Relaxed crystal structures

MgVF6 (P-1), relaxed in r2SCAN+U:
{"group": "P-1", "cell": {"a": 5.068, "b": 5.091, "c": 5.312, "alpha": 62.1, "beta": 61.61, "gamma": 60.46}, "sites": [["Mg", "1a", 0, 0, 0], ["V", "1h", 0.5, 0.5, 0.5], ["F", "2i", 0.1528, 0.7409, 0.7436], ["F", "2i", 0.2662, 0.6446, 0.2533], ["F", "2i", 0.3612, 0.1617, 0.7358]]}

NaMgScF6 (R3), relaxed in r2SCAN+U:
{"group": "R3", "cell": {"a": 5.488, "c": 13.66}, "sites": [["Na", "3a", 0, 0, 0.22], ["Mg", "3a", 0, 0, -0.0076], ["Sc", "3a", 0, 0, 0.4937], ["F", "9b", -0.0018, 0.408, 0.2456], ["F", "9b", 0.0104, 0.5731, 0.7473]]}

TiVF6 (R-3), relaxed in r2SCAN+U:
{"group": "R-3", "cell": {"a": 5.307, "c": 13.621}, "sites": [["Ti", "3a", 0, 0, 0], ["V", "3b", 0, 0, 0.5], ["F", "18f", 0.0127, 0.421, 0.7468]]}

ZrVF6 (R-3), relaxed in r2SCAN+U:
{"group": "R-3", "cell": {"a": 5.747, "c": 14.141}, "sites": [["Zr", "3a", 0, 0, 0], ["V", "3b", 0, 0, 0.5], ["F", "18f", 0.0044, 0.4754, 0.7489]]}

TiVF6 (Fm-3m), relaxed in HSE06:
{"group": "Fm-3m", "cell": {"a": 7.845}, "sites": [["Ti", "4a", 0, 0, 0], ["V", "4b", 0.5, 0.5, 0.5], ["F", "24e", 0.2382, 0, 0]]}

TiVF6 (Fm-3m), relaxed in r2SCAN+U:
{"group": "Fm-3m", "cell": {"a": 7.826}, "sites": [["Ti", "4a", 0, 0, 0], ["V", "4b", 0.5, 0.5, 0.5], ["F", "24e", 0.2411, 0, 0]]}

TiVF6 (P312), relaxed in r2SCAN+U:
{"group": "P312", "cell": {"a": 4.93, "c": 4.69}, "sites": [["V", "1a", 0, 0, 0], ["Ti", "1f", "2/3", "1/3", 0.5], ["F", "6l", 0.3469, 0.0335, 0.2622]]}

NaV2F6 (P312), relaxed in r2SCAN+U:
{"group": "P312", "cell": {"a": 5.239, "c": 4.495}, "sites": [["V", "1a", 0, 0, 0], ["V", "1f", "2/3", "1/3", 0.5], ["Na", "1d", "1/3", "2/3", 0.5], ["F", "6l", 0.3213, 0.0183, 0.246]]}

PdVF6 (P-1), relaxed in r2SCAN+U:
{"group": "P-1", "cell": {"a": 5.038, "b": 5.052, "c": 5.519, "alpha": 62.9, "beta": 62.2, "gamma": 60.22}, "sites": [["Pd", "1a", 0, 0, 0], ["V", "1h", 0.5, 0.5, 0.5], ["F", "2i", 0.1241, 0.7165, 0.74], ["F", "2i", 0.2817, 0.5905, 0.2677], ["F", "2i", 0.4217, 0.1246, 0.7219]]}

V2F5 (C2/c), relaxed in r2SCAN+U:
{"group": "C2/c", "cell": {"a": 7.347, "b": 7.579, "c": 7.234, "beta": 119.19}, "sites": [["V", "4a", 0, 0, 0], ["V", "4b", 0, 0.5, 0], ["F", "4e", 0, 0.0856, 0.25], ["F", "8f", 0.3071, -0.0247, 0.1564], ["F", "8f", 0.0266, 0.2426, -0.0497]]}

NbVF6 (P312), relaxed in r2SCAN+U:
{"group": "P312", "cell": {"a": 5.003, "c": 4.899}, "sites": [["V", "1a", 0, 0, 0], ["Nb", "1f", "2/3", "1/3", 0.5], ["F", "6l", 0.341, 0.0251, 0.2542]]}

VMoF6 (P312), relaxed in r2SCAN+U:
{"group": "P312", "cell": {"a": 4.93, "c": 4.741}, "sites": [["V", "1a", 0, 0, 0], ["Mo", "1f", "2/3", "1/3", 0.5], ["F", "6l", 0.3203, 0.0026, 0.2425]]}

TiVF6 (P21/c), relaxed in r2SCAN+U:
{"group": "P2_1/n", "cell": {"a": 5.363, "b": 5.494, "c": 7.667, "beta": 89.96}, "sites": [["Ti", "2b", 0.5, 0, 0], ["V", "2c", 0, 0.5, 0], ["F", "4e", 0.0758, 0.49, 0.2595], ["F", "4e", 0.7055, 0.2739, 0.0377], ["F", "4e", 0.2244, 0.2073, 0.9623]]}

TiVF6 (P21/c), relaxed in r2SCAN+U:
{"group": "P2_1/c", "cell": {"a": 7.595, "b": 5.25, "c": 5.431, "beta": 90.59}, "sites": [["Ti", "2c", 0, 0.5, 0], ["V", "2d", 0.5, 0.5, 0], ["F", "4e", 0.2534, 0.0878, 0.4794], ["F", "4e", 0.046, 0.7, 0.3087], ["F", "4e", 0.4559, 0.694, 0.2924]]}
